Relaxed structures from a DFT study of Ga on Sn's site in free-standing monolayer 1T-SnSe2

They can include metastable forms and reference structures, such as a clean host or a free molecule. Learned potentials proposed many of the starting structures, and made any amorphous part.

A slab (GaSe72Sn35, charge -1), relaxed in HSE06:
108
Lattice="22.9362 0 0 -11.4681 19.8634 0 0 0 19" pbc="T T F"
Se 5.718 1.098 7.943
Se 9.552 1.099 7.937
Se 13.383 1.098 7.935
Se 17.217 1.096 7.939
Se 0.001 4.419 7.924
Se 3.81 4.405 7.945
Se 7.639 4.412 7.938
Se 11.467 4.413 7.933
Se 15.295 4.412 7.932
Se 19.127 4.404 7.937
Se -1.908 7.728 7.936
Se 1.911 7.729 7.941
Se 5.728 7.725 7.945
Se 9.553 7.728 7.939
Se 13.38 7.728 7.935
Se 17.207 7.725 7.935
Se -3.82 11.038 7.941
Se 0.002 11.038 7.946
Se 3.821 11.037 7.949
Se 7.643 11.042 7.949
Se 11.467 11.043 7.945
Se 15.291 11.042 7.941
Se -5.731 14.347 7.941
Se -1.909 14.345 7.945
Se 1.911 14.344 7.948
Se 5.732 14.345 7.947
Se -7.643 17.653 7.929
Se -3.822 17.652 7.939
Se 0.001 17.652 7.941
Se 3.823 17.651 7.94
Se 7.642 17.652 7.93
Se 1.854 1.071 7.961
Se 21.079 1.071 7.958
Se 9.559 14.36 7.953
Se 13.376 14.361 7.95
Se 11.468 17.718 7.965
Sn 3.754 0 9.498
Sn 7.622 0 9.497
Sn 11.468 0 9.496
Sn 15.315 0 9.495
Sn 19.183 0 9.495
Sn -1.876 3.251 9.493
Sn 1.876 3.252 9.498
Sn 5.713 3.299 9.499
Sn 9.55 3.307 9.493
Sn 13.386 3.307 9.49
Sn 17.223 3.299 9.491
Sn -3.811 6.6 9.492
Sn 0 6.597 9.497
Sn 3.81 6.601 9.502
Sn 7.639 6.617 9.498
Sn 11.468 6.621 9.492
Sn 15.297 6.617 9.49
Sn -5.734 9.931 9.497
Sn -1.911 9.924 9.502
Sn 1.911 9.924 9.508
Sn 5.734 9.932 9.507
Sn 9.557 9.939 9.503
Sn 13.379 9.939 9.498
Sn -3.829 13.246 9.504
Sn 0 13.242 9.509
Sn 3.829 13.246 9.51
Sn -7.657 13.262 9.503
Sn 7.657 13.263 9.509
Sn 11.468 13.266 9.508
Sn -9.59 16.611 9.503
Sn -5.755 16.565 9.5
Sn -1.918 16.556 9.503
Sn 1.918 16.556 9.505
Sn 5.755 16.565 9.503
Sn 9.59 16.612 9.504
Ga -11.467 19.861 9.494
Se -0.001 2.145 11.031
Se -1.91 5.502 11.048
Se -9.612 18.793 11.035
Se 9.612 18.794 11.034
Se 3.825 2.208 11.069
Se 7.646 2.21 11.057
Se 11.469 2.21 11.052
Se 15.291 2.212 11.053
Se 19.109 2.21 11.064
Se 1.908 5.502 11.054
Se 5.737 5.515 11.061
Se 9.559 5.517 11.054
Se 13.379 5.517 11.051
Se 17.199 5.516 11.052
Se -3.825 8.821 11.055
Se -0.002 8.82 11.06
Se 3.823 8.822 11.064
Se 7.648 8.825 11.063
Se 11.469 8.825 11.058
Se 15.29 8.825 11.055
Se -5.739 12.138 11.059
Se -1.914 12.137 11.064
Se 1.912 12.137 11.068
Se 5.739 12.14 11.067
Se 9.56 12.136 11.068
Se 13.379 12.136 11.064
Se 11.469 15.448 11.076
Se -7.657 15.46 11.057
Se -3.828 15.453 11.06
Se -0.001 15.453 11.064
Se 3.828 15.454 11.065
Se 7.657 15.461 11.061
Se -5.749 18.767 11.053
Se -1.915 18.765 11.057
Se 1.916 18.767 11.056
Se 5.749 18.768 11.052

A slab (GaSe72Sn35, charge -2, net moment 1 μB), relaxed in r2SCAN+rVV10:
108
Lattice="22.8928 0 0 -11.4464 19.8258 0 0 0 19" pbc="T T F"
Se 1.842 1.068 7.943
Se 5.711 1.085 7.919
Se 9.531 1.094 7.918
Se 13.364 1.082 7.918
Se 17.184 1.091 7.928
Se 0.006 4.409 7.905
Se 3.792 4.401 7.917
Se 7.633 4.402 7.904
Se 11.438 4.407 7.901
Se 15.28 4.4 7.906
Se 19.087 4.398 7.92
Se -1.908 7.719 7.922
Se 1.909 7.71 7.921
Se 5.71 7.717 7.918
Se 9.541 7.707 7.903
Se 13.354 7.717 7.905
Se 17.184 7.703 7.913
Se -3.802 11.02 7.932
Se -0.009 11.026 7.942
Se 3.82 11.02 7.937
Se 7.617 11.03 7.927
Se 11.455 11.025 7.918
Se 15.255 11.03 7.922
Se -5.724 14.323 7.935
Se -1.901 14.31 7.946
Se 5.723 14.312 7.94
Se 9.535 14.338 7.939
Se 13.354 14.329 7.933
Se -7.622 17.617 7.915
Se -3.823 17.62 7.93
Se 0.01 17.614 7.938
Se 3.806 17.618 7.937
Se 7.634 17.618 7.922
Se 21.051 1.056 7.951
Se 1.901 14.319 7.951
Se 11.437 17.693 7.955
Ga 0 -0.001 9.498
Sn 3.744 0.002 9.491
Sn 7.606 0.001 9.496
Sn 11.445 0 9.5
Sn 15.285 0 9.501
Sn 19.146 -0.001 9.503
Sn -1.873 3.245 9.495
Sn 1.872 3.246 9.49
Sn 5.702 3.294 9.484
Sn 9.532 3.302 9.479
Sn 13.361 3.301 9.48
Sn 17.19 3.293 9.487
Sn -3.804 6.589 9.491
Sn 0 6.586 9.493
Sn 3.803 6.589 9.491
Sn 7.625 6.605 9.48
Sn 11.446 6.609 9.473
Sn 15.269 6.605 9.479
Sn -5.724 9.913 9.497
Sn -1.908 9.906 9.51
Sn 1.906 9.906 9.512
Sn 5.722 9.913 9.502
Sn 9.538 9.92 9.49
Sn 13.353 9.92 9.487
Sn -7.644 13.237 9.506
Sn -3.824 13.222 9.517
Sn -0.002 13.217 9.528
Sn 3.82 13.22 9.523
Sn 7.642 13.237 9.512
Sn 11.444 13.24 9.504
Sn -5.745 16.535 9.508
Sn -1.916 16.525 9.519
Sn 1.913 16.524 9.522
Sn 5.742 16.532 9.515
Sn 9.571 16.581 9.509
Sn 13.317 16.58 9.503
Se 0.008 2.132 11.042
Se -9.606 18.77 11.045
Se 3.81 2.207 11.075
Se 7.638 2.207 11.062
Se 11.436 2.212 11.062
Se 15.27 2.206 11.066
Se 19.066 2.208 11.081
Se -1.911 5.498 11.063
Se 1.909 5.488 11.06
Se 5.722 5.512 11.062
Se 9.545 5.506 11.051
Se 13.347 5.517 11.052
Se 17.169 5.503 11.061
Se -3.812 8.796 11.073
Se -0.012 8.8 11.081
Se 3.827 8.796 11.076
Se 7.625 8.805 11.067
Se 11.455 8.8 11.058
Se 15.246 8.806 11.064
Se -5.739 12.123 11.082
Se -1.91 12.109 11.093
Se 1.903 12.12 11.099
Se 5.735 12.11 11.086
Se 9.537 12.117 11.08
Se 13.353 12.107 11.075
Se -7.642 15.428 11.076
Se -3.836 15.426 11.09
Se 0.006 15.42 11.099
Se 3.812 15.425 11.097
Se 7.652 15.426 11.083
Se 11.439 15.418 11.093
Se -5.74 18.735 11.068
Se -1.921 18.744 11.08
Se 1.915 18.733 11.081
Se 5.734 18.742 11.078
Se 9.602 18.76 11.053

A slab (GaSe72Sn35, charge -2, net moment 1 μB), relaxed in r2SCAN+rVV10:
108
Lattice="22.8928 0 0 -11.4464 19.8258 0 0 0 19" pbc="T T F"
Se 1.842 1.071 7.947
Se 5.712 1.089 7.921
Se 9.531 1.099 7.92
Se 13.366 1.088 7.922
Se 17.185 1.096 7.934
Se 0.006 4.408 7.916
Se 3.793 4.401 7.926
Se 7.635 4.403 7.915
Se 11.44 4.408 7.915
Se 15.281 4.401 7.923
Se 19.086 4.398 7.934
Se -1.909 7.715 7.93
Se 1.91 7.705 7.925
Se 5.712 7.713 7.925
Se 9.543 7.704 7.916
Se 13.355 7.714 7.921
Se 17.183 7.699 7.927
Se -3.803 11.015 7.93
Se -0.009 11.021 7.935
Se 3.822 11.016 7.931
Se 7.62 11.026 7.928
Se 11.456 11.02 7.923
Se 15.255 11.025 7.927
Se -5.725 14.32 7.925
Se -1.901 14.308 7.931
Se 1.902 14.319 7.936
Se 5.725 14.312 7.929
Se 9.537 14.338 7.935
Se 13.355 14.326 7.929
Se -7.624 17.62 7.909
Se -3.823 17.624 7.919
Se 0.011 17.618 7.926
Se 3.808 17.622 7.928
Se 7.636 17.62 7.918
Se 21.051 1.059 7.957
Se 11.437 17.696 7.952
Ga 0.001 -0.001 9.501
Sn 3.746 0.002 9.491
Sn 7.607 0 9.494
Sn 11.446 0 9.497
Sn 15.286 0 9.501
Sn -1.872 3.244 9.506
Sn 1.874 3.246 9.498
Sn 5.704 3.294 9.493
Sn 9.533 3.301 9.489
Sn 13.362 3.3 9.494
Sn 17.191 3.292 9.504
Sn -3.803 6.588 9.504
Sn 0.001 6.586 9.502
Sn 3.803 6.589 9.5
Sn 7.625 6.605 9.492
Sn 11.447 6.608 9.49
Sn 15.269 6.604 9.498
Sn -5.723 9.912 9.504
Sn -1.908 9.906 9.509
Sn 1.907 9.906 9.509
Sn 5.723 9.913 9.503
Sn 9.539 9.919 9.497
Sn 13.354 9.919 9.497
Sn -7.643 13.237 9.502
Sn -3.823 13.222 9.506
Sn -0.001 13.217 9.513
Sn 3.821 13.22 9.51
Sn 7.643 13.237 9.505
Sn 11.445 13.238 9.502
Sn -5.745 16.534 9.495
Sn -1.916 16.525 9.503
Sn 1.912 16.524 9.508
Sn 5.741 16.531 9.505
Sn 9.571 16.58 9.505
Sn 13.317 16.579 9.497
Sn 7.7 19.824 9.506
Se 0.009 2.128 11.05
Se -9.603 18.767 11.043
Se 3.812 2.204 11.08
Se 7.638 2.202 11.068
Se 11.435 2.206 11.07
Se 15.269 2.2 11.077
Se 19.068 2.205 11.091
Se -1.908 5.498 11.076
Se 1.909 5.487 11.07
Se 5.722 5.512 11.072
Se 9.544 5.505 11.065
Se 13.347 5.515 11.07
Se 17.171 5.503 11.078
Se -3.809 8.8 11.08
Se -0.01 8.804 11.083
Se 3.826 8.799 11.078
Se 7.624 8.808 11.074
Se 11.455 8.803 11.07
Se 15.249 8.81 11.076
Se -5.736 12.127 11.079
Se -1.908 12.113 11.084
Se 1.903 12.123 11.088
Se 5.734 12.113 11.079
Se 9.536 12.12 11.08
Se 13.354 12.111 11.076
Se -7.638 15.429 11.069
Se -3.835 15.427 11.077
Se 0.006 15.419 11.083
Se 3.811 15.424 11.084
Se 7.651 15.425 11.075
Se 11.441 15.418 11.088
Se -5.738 18.73 11.062
Se -1.92 18.739 11.072
Se 1.914 18.728 11.075
Se 5.733 18.737 11.075
Se 9.603 18.757 11.053

A slab (GaSe72Sn35, charge +2, net moment 1 μB), relaxed in HSE06:
108
Lattice="22.9362 0 0 -11.4681 19.8634 0 0 0 19" pbc="T T F"
Se 3.97 4.498 7.702
Se 1.985 1.091 7.83
Se 18.986 4.48 7.751
Se 5.783 1.112 7.863
Se 9.586 1.109 7.917
Se 13.391 1.105 7.941
Se 17.213 1.096 7.946
Se 20.997 1.085 7.934
Se -0.002 4.3 7.897
Se 7.709 4.437 7.861
Se 11.485 4.428 7.91
Se 15.26 4.424 7.895
Se -1.906 7.708 7.895
Se 1.913 7.716 7.881
Se 5.771 7.771 7.874
Se 9.582 7.758 7.903
Se 13.377 7.752 7.909
Se 17.183 7.761 7.891
Se -3.816 11.033 7.939
Se 0.002 11.027 7.936
Se 3.825 11.038 7.935
Se 7.661 11.068 7.939
Se 11.473 11.065 7.94
Se 15.29 11.057 7.934
Se -3.811 17.65 7.935
Se 0.009 17.651 7.949
Se -5.727 14.345 7.952
Se -1.906 14.34 7.952
Se 1.913 14.342 7.959
Se 5.731 14.352 7.969
Se 9.565 14.387 7.991
Se 13.379 14.357 7.956
Se -7.639 17.64 7.952
Se 3.828 17.649 7.966
Se 7.641 17.647 7.995
Se 11.468 17.636 7.99
Ga 0.043 0.028 8.778
Sn 2.164 3.428 9.156
Sn 20.787 3.425 9.219
Sn 3.936 0.004 9.424
Sn 5.834 3.333 9.394
Sn 0.01 6.641 9.448
Sn 3.871 6.682 9.406
Sn 7.681 6.65 9.442
Sn 19.079 6.676 9.431
Sn 9.592 3.326 9.472
Sn 13.366 3.322 9.493
Sn 17.123 3.317 9.453
Sn 11.477 6.641 9.478
Sn 15.273 6.644 9.46
Sn -1.904 9.941 9.495
Sn 1.916 9.943 9.489
Sn 9.567 9.949 9.498
Sn 13.38 9.948 9.496
Sn -5.739 9.952 9.493
Sn 5.749 9.954 9.487
Sn -7.632 13.238 9.515
Sn -3.808 13.24 9.517
Sn 0.005 13.243 9.52
Sn 3.818 13.24 9.523
Sn 7.636 13.241 9.532
Sn 11.465 13.242 9.532
Sn -5.694 16.539 9.514
Sn -1.893 16.547 9.516
Sn 1.905 16.546 9.528
Sn 13.402 16.508 9.524
Sn -3.763 19.859 9.476
Sn 0.01 19.859 9.506
Sn 3.787 19.852 9.522
Sn 5.706 16.536 9.552
Sn 9.518 16.541 9.6
Sn 7.579 19.828 9.552
Se 3.765 2.258 10.908
Se -1.887 5.423 10.943
Se 1.919 5.412 10.913
Se 7.64 2.222 11.02
Se 19.191 2.257 10.985
Se 5.726 5.508 10.962
Se 9.555 5.529 11.03
Se 13.391 5.532 11.043
Se 17.227 5.513 10.995
Se -3.806 8.803 11.047
Se 0.008 8.789 11.044
Se 3.818 8.795 11.034
Se 7.645 8.822 11.042
Se 15.302 8.827 11.049
Se 11.468 2.218 11.06
Se 15.297 2.223 11.066
Se 11.475 8.835 11.056
Se -5.722 12.136 11.079
Se -1.903 12.122 11.079
Se 1.908 12.118 11.079
Se 5.722 12.118 11.085
Se 9.561 12.144 11.089
Se 13.39 12.153 11.079
Se -0.001 15.444 11.091
Se 3.804 15.441 11.105
Se 7.61 15.422 11.129
Se -7.615 15.467 11.092
Se -3.808 15.453 11.086
Se 11.486 15.484 11.107
Se -5.699 18.788 11.052
Se -1.904 18.77 11.072
Se 1.892 18.764 11.091
Se 5.678 18.772 11.116
Se 0.227 0.063 11.205
Se 9.229 18.626 11.298
Se -9.249 18.7 11.275

A slab (GaSe72Sn35, charge +1, net moment 2 μB), relaxed in HSE06:
108
Lattice="22.9362 0 0 -11.4681 19.8634 0 0 0 19" pbc="T T F"
Se 2.115 1.13 7.772
Se 20.825 1.127 7.77
Se 0 4.37 7.843
Se 19.087 4.407 7.846
Se 5.761 1.067 7.885
Se 9.566 1.094 7.875
Se 13.369 1.093 7.873
Se 17.174 1.066 7.883
Se 3.846 4.407 7.851
Se 7.657 4.412 7.87
Se 11.467 4.418 7.876
Se 15.277 4.412 7.867
Se -1.915 7.709 7.866
Se 1.913 7.709 7.868
Se 5.748 7.735 7.882
Se 9.561 7.743 7.896
Se 13.372 7.742 7.894
Se 17.186 7.735 7.879
Se -3.832 11.032 7.909
Se -0.001 11.02 7.895
Se 3.83 11.032 7.911
Se 7.663 11.068 7.935
Se 11.466 11.075 7.939
Se 15.27 11.068 7.932
Se -1.92 14.325 7.909
Se 1.918 14.324 7.91
Se -3.835 17.633 7.902
Se -0.001 17.64 7.883
Se 3.834 17.632 7.903
Se -5.757 14.348 7.974
Se 5.755 14.348 7.978
Se -7.737 17.601 8.031
Se 7.736 17.599 8.033
Se 11.473 19.076 7.991
Se 9.575 14.461 8.069
Se 13.356 14.463 8.066
Sn 11.467 0 9.44
Sn 15.267 0.005 9.448
Sn 1.918 3.262 9.384
Sn 5.748 3.308 9.425
Sn 9.562 3.309 9.438
Sn 13.373 3.309 9.436
Sn 17.186 3.309 9.421
Sn 21.016 3.261 9.379
Sn -0.001 6.585 9.413
Sn 3.823 6.595 9.427
Sn 7.648 6.614 9.445
Sn 11.467 6.616 9.45
Sn 15.286 6.615 9.442
Sn 19.112 6.595 9.424
Sn 3.845 0.031 9.474
Sn 7.667 0.005 9.45
Sn 19.091 0.03 9.472
Sn -1.907 9.9 9.452
Sn 1.905 9.9 9.453
Sn 5.723 9.905 9.472
Sn 9.557 9.922 9.485
Sn 13.377 9.923 9.483
Sn 17.211 9.906 9.469
Sn -7.617 13.203 9.547
Sn -3.805 13.216 9.495
Sn -0.002 13.217 9.467
Sn 3.802 13.215 9.497
Sn 11.467 13.231 9.539
Sn -5.67 16.548 9.524
Sn -1.897 16.538 9.457
Sn 1.893 16.538 9.457
Sn 5.667 16.548 9.528
Sn 7.615 13.201 9.551
Sn -9.351 16.491 9.808
Sn 9.345 16.488 9.813
Ga 11.467 19.716 10.281
Se -0.003 2.158 10.99
Se 3.833 2.22 11.007
Se 7.649 2.213 11.005
Se 11.468 2.204 11.004
Se 15.287 2.213 11.002
Se 19.1 2.221 11.003
Se -1.901 5.452 10.963
Se 1.898 5.453 10.965
Se 5.737 5.507 10.997
Se 9.557 5.516 11.008
Se 13.378 5.516 11.006
Se 17.198 5.507 10.994
Se -3.811 8.784 11.011
Se -0.002 8.781 11.003
Se 3.808 8.784 11.013
Se 7.643 8.821 11.03
Se 11.468 8.828 11.036
Se 15.291 8.821 11.027
Se -1.9 12.103 11.036
Se 1.897 12.103 11.037
Se -0.002 15.433 11.026
Se -5.725 18.763 11.039
Se -1.907 18.751 11.01
Se 1.906 18.752 11.009
Se 5.723 18.764 11.039
Se -5.706 12.094 11.069
Se 5.703 12.093 11.072
Se 9.556 12.143 11.091
Se 13.379 12.143 11.088
Se -3.783 15.433 11.06
Se 3.778 15.433 11.062
Se 11.466 15.549 11.113
Se -7.516 15.369 11.224
Se 7.511 15.368 11.23
Se -9.449 18.747 11.227
Se 9.447 18.749 11.227

A slab (GaSe72Sn35, charge +1), relaxed in HSE06:
108
Lattice="22.9362 0 0 -11.4681 19.8634 0 0 0 19" pbc="T T F"
Se 9.55 14.188 7.674
Se 17.088 1.191 7.781
Se 7.621 10.982 7.837
Se 11.476 10.963 7.806
Se 15.307 10.989 7.829
Se 13.411 14.292 7.789
Se 11.522 17.589 7.79
Se 9.514 1.096 7.935
Se 13.338 1.106 7.891
Se 11.433 4.391 7.897
Se 15.282 4.423 7.896
Se -1.885 7.738 7.925
Se 1.903 7.738 7.95
Se 5.698 7.684 7.929
Se 9.528 7.674 7.876
Se 13.375 7.684 7.865
Se 17.219 7.695 7.892
Se -3.798 11.037 7.865
Se 3.83 11.05 7.896
Se 0.02 11.057 7.904
Se -5.702 14.346 7.85
Se -1.888 14.366 7.892
Se 1.935 14.373 7.898
Se 5.752 14.366 7.856
Se -7.62 17.678 7.933
Se -3.821 17.673 7.93
Se 0.01 17.671 7.918
Se 3.85 17.682 7.89
Se 7.74 17.729 7.905
Se 5.679 1.101 7.999
Se 21.039 1.116 8.019
Se 0.002 4.446 8.01
Se 7.587 4.382 7.955
Se 19.161 4.381 7.988
Se 1.848 1.081 8.106
Se 3.74 4.351 8.056
Ga 11.418 19.745 8.952
Sn 9.624 16.298 9.139
Sn 18.909 0.171 9.256
Sn 11.512 13.141 9.343
Sn 15.235 0.017 9.437
Sn 11.45 6.599 9.446
Sn -5.714 9.928 9.421
Sn 9.547 9.884 9.4
Sn 13.389 9.886 9.403
Sn -7.598 13.182 9.378
Sn -3.804 13.234 9.431
Sn 7.639 13.186 9.371
Sn 13.445 16.429 9.375
Sn 5.754 16.551 9.432
Sn 11.438 0.003 9.483
Sn 9.523 3.301 9.493
Sn 13.351 3.318 9.454
Sn 17.181 3.387 9.49
Sn 3.803 6.642 9.538
Sn 7.62 6.598 9.489
Sn 15.281 6.625 9.461
Sn -3.815 6.674 9.493
Sn 0 6.66 9.546
Sn -1.902 9.95 9.461
Sn 1.917 9.95 9.482
Sn 5.725 9.921 9.454
Sn 3.831 13.249 9.452
Sn 0.011 13.253 9.462
Sn -5.716 16.52 9.464
Sn -1.905 16.55 9.477
Sn 1.919 16.556 9.47
Sn -3.846 19.856 9.522
Sn 3.814 0.007 9.574
Sn 5.69 3.31 9.581
Sn -1.865 3.409 9.654
Sn 1.83 3.36 9.712
Se 9.57 12.128 10.916
Se 13.391 12.105 10.942
Se 11.412 15.383 10.864
Se 7.771 15.504 10.891
Se 19.078 2.141 11.037
Se 11.465 2.202 11.039
Se 15.29 2.2 11.003
Se 9.553 5.513 11.038
Se 13.366 5.513 11.017
Se 7.653 8.838 11.009
Se 11.463 8.823 10.977
Se 15.288 8.833 10.992
Se -3.848 8.891 11.028
Se -5.733 12.122 10.98
Se -1.908 12.159 11.018
Se 1.932 12.174 11.03
Se 5.778 12.181 10.995
Se -7.623 15.331 10.979
Se -3.817 15.426 11.023
Se 0.02 15.457 11.034
Se 3.873 15.472 11.015
Se 1.935 18.762 11.034
Se 5.831 18.789 10.955
Se 7.635 2.188 11.091
Se 5.736 5.533 11.102
Se 17.177 5.542 11.058
Se -1.993 5.657 11.12
Se -0.003 8.889 11.062
Se 3.849 8.9 11.059
Se -5.757 18.691 11.091
Se -1.914 18.747 11.061
Se 3.797 2.172 11.173
Se 1.943 5.647 11.151
Se -0.064 2.649 11.326
Se -9.393 18.377 11.259
Se 11.353 19.118 11.267

A slab (GaSe72Sn35, net moment 1 μB), relaxed in HSE06:
108
Lattice="22.9362 0 0 -11.4681 19.8634 0 0 0 19" pbc="T T F"
Se 2.091 1.041 7.729
Se 18.941 4.494 7.749
Se 5.831 1.11 7.841
Se 9.612 1.104 7.877
Se 13.412 1.104 7.91
Se 21.033 1.091 7.922
Se -0.05 4.38 7.89
Se 3.854 4.429 7.9
Se 7.678 4.438 7.892
Se 11.484 4.433 7.91
Se 15.257 4.422 7.901
Se -1.914 7.705 7.917
Se 1.913 7.699 7.917
Se 5.737 7.723 7.928
Se 9.566 7.755 7.934
Se 13.37 7.758 7.93
Se 17.172 7.77 7.912
Se -3.834 11.03 7.949
Se -0.002 11.012 7.925
Se 3.809 11.016 7.928
Se -1.916 14.318 7.923
Se 1.903 14.317 7.925
Se 5.716 14.335 7.949
Se -7.631 17.619 7.946
Se -3.794 17.633 7.89
Se 0.012 17.636 7.897
Se 3.823 17.622 7.921
Se 17.252 1.078 7.951
Se 7.65 11.057 7.957
Se 11.461 11.083 7.978
Se 15.275 11.074 7.966
Se -5.742 14.332 7.962
Se 9.565 14.419 8.039
Se 13.361 14.38 8.001
Se 7.621 17.628 7.968
Se 11.45 17.691 8.053
Ga 0.129 0.114 8.792
Sn 20.799 3.44 9.154
Sn 3.957 0.02 9.387
Sn 5.803 3.319 9.443
Sn 19.08 6.67 9.449
Sn -3.755 19.857 9.429
Sn 2.031 3.244 9.462
Sn 9.591 3.318 9.458
Sn 13.377 3.313 9.482
Sn 17.146 3.294 9.456
Sn 0.019 6.587 9.477
Sn 3.827 6.602 9.495
Sn 7.657 6.636 9.485
Sn 11.469 6.639 9.49
Sn 15.272 6.638 9.472
Sn -1.908 9.92 9.493
Sn 1.907 9.906 9.489
Sn 5.723 9.921 9.498
Sn -5.751 9.958 9.514
Sn 9.554 9.951 9.524
Sn 13.368 9.96 9.521
Sn -3.816 13.238 9.509
Sn -0.001 13.223 9.487
Sn 3.813 13.221 9.497
Sn 7.615 13.238 9.537
Sn -7.653 13.271 9.547
Sn -1.896 16.541 9.465
Sn 1.908 16.534 9.476
Sn 5.714 16.536 9.527
Sn -5.699 16.555 9.495
Sn 13.366 16.567 9.549
Sn 0.017 19.848 9.456
Sn 3.803 19.833 9.481
Sn 11.445 13.275 9.58
Sn 7.633 19.784 9.583
Sn 9.485 16.595 9.667
Se 3.996 2.17 11.024
Se 7.708 2.206 11.002
Se 11.492 2.202 11.029
Se 15.296 2.217 11.047
Se 19.215 2.271 10.957
Se -1.93 5.417 10.952
Se 5.762 5.506 11.034
Se 9.572 5.523 11.038
Se 13.385 5.526 11.043
Se 17.21 5.514 11
Se -0.013 8.785 11.045
Se -0.006 15.435 11.04
Se -5.643 18.778 11.009
Se -1.89 18.761 11.018
Se 1.872 18.751 11.038
Se 0.57 0.558 11.124
Se 1.901 5.53 11.064
Se -3.832 8.809 11.06
Se 3.811 8.79 11.053
Se 7.647 8.823 11.064
Se 11.472 8.833 11.073
Se 15.29 8.828 11.063
Se -1.911 12.122 11.06
Se 1.895 12.11 11.054
Se 5.694 12.092 11.075
Se 9.544 12.134 11.112
Se -5.732 12.152 11.09
Se 13.383 12.158 11.107
Se -3.802 15.447 11.055
Se 3.788 15.429 11.063
Se 7.564 15.364 11.127
Se -7.628 15.506 11.108
Se 11.484 15.487 11.148
Se 5.622 18.775 11.081
Se -9.213 18.825 11.236
Se 9.178 18.595 11.271

A slab (GaSe72Sn35, charge -1), relaxed in HSE06:
108
Lattice="22.9362 0 0 -11.4681 19.8634 0 0 0 19" pbc="T T F"
Se 5.716 1.099 7.95
Se 9.548 1.103 7.943
Se 13.38 1.104 7.938
Se 17.215 1.101 7.941
Se 0.001 4.414 7.924
Se 3.811 4.402 7.948
Se 7.638 4.411 7.948
Se 11.465 4.414 7.946
Se 15.294 4.412 7.942
Se 19.122 4.404 7.941
Se -1.911 7.724 7.928
Se 1.911 7.724 7.93
Se 5.73 7.721 7.943
Se 9.554 7.726 7.948
Se 13.378 7.727 7.946
Se 17.202 7.724 7.939
Se -3.825 11.036 7.931
Se 0 11.035 7.925
Se 3.823 11.035 7.931
Se 7.646 11.04 7.943
Se 11.467 11.043 7.949
Se 15.287 11.043 7.943
Se -5.736 14.348 7.934
Se -1.913 14.347 7.927
Se 1.911 14.346 7.925
Se 5.735 14.347 7.93
Se 9.561 14.362 7.948
Se 13.374 14.364 7.95
Se -7.645 17.656 7.929
Se -3.826 17.657 7.934
Se -0.002 17.658 7.931
Se 3.823 17.656 7.928
Se 7.646 17.655 7.924
Se 1.854 1.072 7.966
Se 21.081 1.071 7.962
Se 11.467 17.722 7.967
Ga -0.001 0 9.501
Sn 3.754 0.001 9.502
Sn 7.62 0 9.502
Sn 11.467 0.001 9.496
Sn 15.313 0.001 9.493
Sn 19.181 0 9.496
Sn -1.878 3.252 9.496
Sn 1.877 3.251 9.502
Sn 5.712 3.299 9.507
Sn 9.549 3.308 9.505
Sn 13.385 3.308 9.501
Sn 17.223 3.299 9.5
Sn -3.813 6.601 9.493
Sn -0.001 6.596 9.488
Sn 3.809 6.6 9.499
Sn 7.637 6.618 9.506
Sn 11.466 6.622 9.506
Sn 15.296 6.617 9.501
Sn -5.735 9.933 9.496
Sn -1.912 9.924 9.487
Sn 1.91 9.924 9.488
Sn 5.733 9.932 9.497
Sn 9.556 9.94 9.506
Sn 13.378 9.94 9.505
Sn -3.83 13.247 9.49
Sn -0.001 13.243 9.484
Sn 3.829 13.247 9.488
Sn -7.658 13.264 9.502
Sn 7.657 13.264 9.499
Sn 11.467 13.267 9.507
Sn -9.592 16.612 9.502
Sn -5.756 16.566 9.495
Sn -1.919 16.557 9.49
Sn 1.918 16.557 9.486
Sn 5.755 16.566 9.488
Sn 9.59 16.612 9.503
Se -0.003 2.145 11.035
Se -1.909 5.503 11.047
Se -3.821 8.824 11.05
Se -0.002 8.823 11.045
Se -1.912 12.138 11.045
Se 1.911 12.139 11.044
Se -3.827 15.452 11.05
Se 0 15.45 11.045
Se 3.826 15.453 11.045
Se -9.61 18.791 11.038
Se 1.916 18.761 11.049
Se 5.748 18.765 11.047
Se 9.609 18.794 11.036
Se 3.824 2.209 11.076
Se 7.644 2.209 11.066
Se 11.468 2.207 11.06
Se 15.29 2.208 11.059
Se 19.11 2.209 11.068
Se 1.905 5.505 11.051
Se 5.732 5.518 11.066
Se 9.556 5.518 11.066
Se 13.379 5.518 11.063
Se 17.201 5.518 11.06
Se 3.819 8.826 11.052
Se 7.643 8.829 11.063
Se 11.467 8.829 11.066
Se 15.291 8.828 11.061
Se -5.736 12.141 11.054
Se 5.734 12.143 11.052
Se 9.556 12.14 11.066
Se 13.378 12.139 11.066
Se 11.467 15.448 11.076
Se -7.657 15.461 11.055
Se 7.653 15.461 11.051
Se -5.75 18.764 11.055
Se -1.914 18.761 11.054
